Relaxed surfaces of Sr2HgSnAgSb (P3m1)

Miller indices refer to the conventional cell with roughly a = 4.8 Å, c = 8.3 Å. A slab's termination, or an adsorbate's site, needn't be the most stable one. Unless it was free, the lattice is the bulk crystal's, which may come from another functional.

A (01-12) slab (10 Ag, 10 Hg, 10 Sb, 10 Sn and 20 Sr atoms), relaxed in r2SCAN+rVV10 with the first 26 atoms held:
60
Lattice="9.5988 0 0 0 12.0344 0 0 0 30.4273" pbc="T T F"
Sn 2.4 6.335 11.887
Sn 7.199 6.335 11.887
Hg 2.4 8.437 13.711
Hg 7.199 8.437 13.711
Sb 0 2.273 13.851
Sb 4.799 2.273 13.851
Sr 2.4 11.859 14.274
Sr 7.199 11.859 14.274
Sr 0 5.761 14.351
Sr 4.799 5.761 14.351
Ag 2.4 3.342 14.746
Ag 7.199 3.342 14.746
Sn 0 9.206 14.892
Sn 4.799 9.206 14.892
Hg 0 11.308 16.716
Hg 4.799 11.308 16.716
Sb 2.4 5.144 16.857
Sb 7.199 5.144 16.857
Sr 0 2.696 17.28
Sr 4.799 2.696 17.28
Sr 2.4 8.632 17.357
Sr 7.199 8.632 17.357
Ag 0 6.213 17.752
Ag 4.799 6.213 17.752
Sn 2.4 0.043 17.898
Sn 7.199 0.043 17.898
Sb 4.802 8.72 7.843
Sb 9.596 8.72 7.843
Hg 2.4 3.064 8.082
Sr 2.4 6.437 8.209
Sr 7.199 6.36 8.164
Sr 4.802 0.041 8.517
Sr 9.597 0.04 8.517
Sn 5.086 3.509 8.563
Sn 9.312 3.509 8.563
Ag 2.4 9.674 8.79
Ag 7.199 9.654 8.791
Hg 0.031 5.418 10.627
Hg 4.768 5.418 10.627
Sb 2.4 11.508 10.879
Sb 7.199 11.491 10.884
Sr 4.804 8.954 11.219
Sr 9.594 8.954 11.219
Sr 7.199 2.915 11.268
Sr 2.4 2.931 11.367
Ag 4.802 0.464 11.796
Ag 9.596 0.464 11.796
Hg 2.4 2.161 19.688
Hg 7.199 2.047 20.014
Sb 4.821 7.984 20.016
Sb 9.577 7.983 20.016
Sr 0.029 11.572 20.246
Sr 4.77 11.572 20.246
Sr 2.4 5.541 20.303
Sr 7.199 5.482 20.307
Ag 7.199 9.226 20.325
Ag 2.4 9.084 20.386
Sn 0.057 2.99 21.006
Sn 4.743 2.991 21.006
Hg 2.4 3.316 22.809

A (10-12) slab (5 Ag, 5 Hg, 5 Sb, 5 Sn and 10 Sr atoms), relaxed in r2SCAN+rVV10 with the first 8 atoms held:
30
Lattice="4.7994 0 0 0 12.0344 0 0 0 28.5302" pbc="T T F"
Ag 2.4 0.064 11.814
Sb 2.4 10.073 13.711
Hg 0 4.202 13.851
Sr 0 0.569 14.213
Sr 2.4 6.667 14.29
Sn 2.4 3.058 14.674
Ag 0 9.227 14.819
Sb 0 7.202 16.716
Sb 2.4 3.67 7.736
Hg 0 9.99 8.018
Sr 0 5.959 8.072
Sn 2.4 8.61 8.327
Sr 2.4 0.348 8.363
Ag 0 2.748 8.722
Hg 2.4 7.139 10.748
Sb 0 0.868 10.765
Sr 2.4 3.443 11.115
Sr 0 9.503 11.294
Sn 0 5.978 11.676
Hg 2.4 1.354 16.899
Sr 0 3.997 17.102
Sr 2.4 9.751 17.163
Sn 0 0.294 17.982
Ag 2.4 6.676 18.235
Sb 2.4 4.058 19.735
Hg 0 9.944 19.704
Ag 0 2.572 19.769
Sr 2.4 0.383 20.339
Sr 0 6.407 20.423
Sn 2.4 8.813 20.589

A (0001) slab (4 Ag, 4 Hg, 4 Sb, 4 Sn and 8 Sr atoms), relaxed in r2SCAN+rVV10 with the first 12 atoms held:
24
Lattice="4.7994 0 0 0 8.3128 0 0 0 32.8041" pbc="T T F"
Sr 0 0 12.163
Sr 2.4 4.156 12.163
Sb 0 2.771 14.225
Sb 2.4 6.927 14.225
Ag 2.4 1.385 14.38
Ag 0 5.542 14.38
Sr 0 0 16.402
Sr 2.4 4.156 16.402
Sn 2.4 1.385 18.52
Sn 0 5.542 18.52
Hg 0 2.771 18.779
Hg 2.4 6.927 18.779
Sr 0 8.253 8.109
Sn 2.4 1.429 9.704
Sn 0 5.513 9.798
Hg 0 2.804 10.03
Hg 2.4 6.901 10.201
Sr 2.4 4.128 20.811
Sr 0 0.04 20.923
Ag 0 5.556 22.8
Sb 2.4 6.928 22.851
Ag 2.4 1.351 23.063
Sb 0 2.758 23.175
Sr 2.4 4.301 24.711
